Relaxed point defects in BaCaO2 (Pnma)

Each is one defect in a periodic cell, named by the atoms that it adds and removes. Nearby atoms may have rearranged, and its site needn't be the most stable one. Unless it was free, the lattice is the bulk crystal's, which may come from another functional.

Ca in place of one O atom (Ba16Ca17O31, charge -4), loosely relaxed in r2SCAN:
64
Lattice="6.256 -7.4262 0 6.256 7.4262 0 0 0 12.1267" pbc="T T T"
O 4.545 0.93 0.138
O 4.461 -2.757 0.17
O 10.681 0.928 0.208
O 4.461 4.614 0.172
Ca 9.917 -0.957 1.276
Ca 3.665 -0.901 1.312
Ca 3.669 2.751 1.31
Ca 9.916 2.815 1.279
Ba 6.82 -2.75 1.63
Ba 6.822 4.598 1.632
Ba 6.797 0.931 1.738
Ba 6.846 -6.492 1.813
O 5.237 -4.532 2.888
O 11.491 -1.042 2.889
O 8.358 -4.421 2.981
O 2.098 -1.139 2.978
O 5.292 -0.966 2.977
O 8.386 -0.897 2.994
O 5.293 2.825 2.971
O 8.39 2.757 3.002
Ba 3.565 0.929 4.226
Ba 10.012 0.927 4.282
Ba 9.917 -2.841 4.41
Ba 3.654 -2.725 4.41
Ca 6.689 -4.409 4.618
Ca 6.687 6.27 4.614
Ca 6.807 -0.907 4.744
Ca 6.807 2.761 4.745
O 7.609 0.928 5.85
O 7.659 -2.687 5.852
O 7.651 4.542 5.853
O 4.693 -4.635 6.166
O 10.951 -0.929 6.177
O 5.137 -1.099 6.328
O 5.12 2.944 6.313
Ca 1.471 0.918 6.538
Ca 5.61 0.92 7.288
Ca 5.83 -2.969 7.365
Ca 11.565 0.931 7.427
Ca 5.819 4.819 7.362
Ba 8.68 -0.937 7.748
Ba 8.684 2.791 7.748
Ba 2.831 -1.065 7.925
Ba 2.83 2.906 7.913
O 0.991 0.925 9.03
O 4.181 -3.023 9.093
O 7.187 0.93 9.106
O 10.257 0.928 9.141
O 4.175 4.866 9.092
O 7.26 -2.705 9.181
O 4.181 0.922 9.164
O 7.253 4.555 9.179
Ba 5.757 -4.683 10.38
Ba 5.671 -0.937 10.381
Ba 5.675 2.788 10.388
Ba 5.756 6.534 10.383
Ca 2.613 -2.802 10.808
Ca 8.873 -2.77 10.81
Ca 2.593 0.928 10.821
Ca 8.785 0.925 10.828
O 8.038 -4.645 11.931
O 1.79 -0.935 11.918
O 8.012 -0.934 11.906
O 8.014 2.784 11.909

Ca in place of one O atom (Ba16Ca17O31, charge +3, atomic moments summing to 0.3 μB), relaxed in r2SCAN:
64
Lattice="6.256 -7.4262 0 6.256 7.4262 0 0 0 12.1267" pbc="T T T"
O 10.573 0.928 0.234
O 4.488 -2.806 0.321
O 4.508 0.927 0.32
O 4.487 4.66 0.321
Ba 6.632 -6.504 0.913
Ca 3.689 -0.926 1.43
Ca 9.905 -0.933 1.404
Ca 3.688 2.78 1.431
Ca 9.906 2.789 1.405
Ba 6.832 -2.807 1.806
Ba 6.872 0.928 1.787
Ba 6.832 4.658 1.807
O 5.414 -4.811 3.103
O 5.306 -0.959 3.102
O 11.67 -0.759 3.101
O 5.306 2.812 3.103
O 8.418 -4.71 3.205
O 8.443 -0.967 3.161
O 2.161 -0.86 3.202
O 8.443 2.821 3.162
Ca 0.893 0.929 3.588
Ba 3.685 -2.775 4.442
Ba 9.941 -2.797 4.442
Ba 9.942 0.926 4.422
Ba 3.934 0.926 4.488
Ca 6.846 -0.896 4.846
Ca 6.844 2.747 4.847
Ca 6.701 -4.365 5.016
Ca 6.7 6.219 5.014
O 1.139 0.928 5.805
O 7.661 -2.676 6.02
O 7.607 0.926 5.962
O 7.659 4.529 6.018
O 4.895 -0.909 6.348
O 4.896 2.76 6.348
O 4.903 -4.551 6.411
O 11.159 -1.021 6.411
Ca 5.599 -6.499 7.352
Ca 5.702 -2.694 7.506
Ca 5.714 0.925 7.477
Ca 5.701 4.548 7.505
Ba 2.618 -1.007 7.834
Ba 2.618 2.859 7.833
Ba 8.785 -0.92 7.872
Ba 8.783 2.772 7.873
O 4.027 0.926 9.095
O 7.22 -2.807 9.224
O 4.09 -2.728 9.168
O 7.212 0.926 9.215
O 10.453 0.926 9.16
O 4.089 4.579 9.168
O 7.219 4.661 9.223
Ba 5.543 -4.488 10.418
Ba 5.542 6.338 10.415
Ba 5.717 -0.92 10.544
Ba 5.719 2.771 10.543
Ca 2.558 -2.774 10.917
Ca 8.813 -2.797 10.918
Ca 2.795 0.929 10.938
Ca 8.811 0.929 10.892
O 8.064 -4.674 11.927
O 1.811 -0.897 11.923
O 8.023 -0.941 12.011
O 8.022 2.798 12.013

Ca in place of one O atom (Ba16Ca17O31, charge -1, atomic moments summing to 0.5 μB), loosely relaxed in r2SCAN:
64
Lattice="6.256 -7.4262 0 6.256 7.4262 0 0 0 12.1267" pbc="T T T"
O 4.46 0.929 0.234
O 10.693 0.93 0.216
O 4.447 -2.734 0.273
O 4.451 4.597 0.273
Ca 9.919 -0.936 1.288
Ca 9.917 2.797 1.287
Ca 3.659 -0.902 1.37
Ca 3.662 2.763 1.37
Ba 6.828 -2.77 1.707
Ba 6.829 4.626 1.706
Ba 6.828 -6.494 1.754
Ba 6.803 0.933 1.753
O 5.264 -4.633 2.956
O 5.279 -0.933 3.044
O 8.405 -0.929 3.032
O 11.522 -0.934 2.957
O 5.279 2.792 3.046
O 8.407 2.788 3.033
O 8.383 -4.632 3.093
O 2.125 -0.937 3.095
Ba 3.734 -2.812 4.29
Ba 9.991 -2.751 4.296
Ba 9.929 0.928 4.288
Ba 3.633 0.93 4.388
Ca 6.742 -4.604 4.726
Ca 6.74 6.466 4.729
Ca 6.822 -0.938 4.781
Ca 6.822 2.794 4.782
O 1.074 0.933 5.722
O 7.643 -2.798 5.797
O 7.612 0.929 5.848
O 7.642 4.656 5.795
O 4.705 -4.598 6.171
O 10.96 -0.963 6.172
O 5.175 -1.093 6.358
O 5.17 2.95 6.353
Ca 11.689 0.933 7.242
Ca 5.54 0.929 7.347
Ca 5.893 -3.005 7.439
Ca 5.893 4.866 7.439
Ba 9.176 -3.909 7.559
Ba 2.92 -1.663 7.556
Ba 8.668 -0.764 7.804
Ca 2.027 0.925 7.756
Ba 8.667 2.62 7.805
O 3.907 0.93 9.049
O 10.327 0.931 9.124
O 4.211 -2.983 9.195
O 7.293 -2.484 9.192
O 7.116 0.929 9.163
O 7.291 4.34 9.192
O 4.212 4.84 9.192
Ba 5.65 -0.942 10.426
Ba 5.649 2.798 10.431
Ba 5.664 -4.654 10.481
Ba 5.664 6.509 10.481
Ca 2.566 -2.786 10.852
Ca 8.826 -2.776 10.852
Ca 2.62 0.931 10.935
Ca 8.793 0.928 10.866
O 8.012 -4.646 11.994
O 1.752 -0.917 11.997
O 7.995 -0.922 11.97
O 7.998 2.779 11.967

Ca in place of one O atom (Ba16Ca17O31, charge -3, atomic moments summing to 0.5 μB), loosely relaxed in r2SCAN:
64
Lattice="6.256 -7.4262 0 6.256 7.4262 0 0 0 12.1267" pbc="T T T"
O 4.475 -2.772 0.166
O 4.477 0.928 0.234
O 10.689 0.928 0.223
O 4.473 4.622 0.166
Ca 9.918 -0.961 1.272
Ca 3.673 -0.945 1.295
Ca 3.67 2.798 1.292
Ca 9.916 2.813 1.274
Ba 6.825 -2.757 1.638
Ba 6.824 4.613 1.638
Ba 6.817 0.926 1.73
Ba 6.815 -6.497 1.778
O 5.24 -4.531 2.885
O 11.495 -1.044 2.885
O 8.375 -4.511 2.971
O 2.121 -1.05 2.969
O 5.28 -0.944 2.981
O 8.383 -0.918 2.998
O 5.28 2.799 2.974
O 8.384 2.777 3
Ba 3.658 0.933 4.23
Ba 10 0.929 4.269
Ba 9.907 -2.831 4.411
Ba 3.646 -2.739 4.413
Ca 6.696 -4.439 4.608
Ca 6.695 6.298 4.602
Ca 6.801 -0.904 4.746
Ca 6.801 2.759 4.743
O 7.637 -2.699 5.826
O 7.625 4.56 5.825
O 7.609 0.929 5.853
O 4.678 -4.629 6.155
O 10.941 -0.936 6.158
O 5.109 -1.065 6.334
O 5.101 2.915 6.327
Ca 1.451 0.915 6.58
Ca 5.643 0.927 7.327
Ca 5.815 4.813 7.349
Ca 5.823 -2.961 7.35
Ca 11.538 0.932 7.404
Ba 8.684 -0.936 7.745
Ba 8.681 2.786 7.746
Ba 2.819 -1.078 7.938
Ba 2.812 2.922 7.932
O 4.179 -3.004 9.086
O 1.02 0.923 9.053
O 7.199 0.926 9.121
O 10.261 0.927 9.134
O 4.178 4.85 9.087
O 7.262 -2.697 9.17
O 4.188 0.924 9.182
O 7.261 4.548 9.169
Ba 5.761 -4.677 10.366
Ba 5.686 -0.946 10.396
Ba 5.684 2.798 10.39
Ba 5.763 6.529 10.363
Ca 2.617 -2.821 10.809
Ca 8.875 -2.754 10.808
Ca 2.598 0.924 10.834
Ca 8.799 0.93 10.829
O 8.047 -4.63 11.923
O 1.795 -0.952 11.919
O 8.009 -0.928 11.911
O 8.003 2.782 11.916
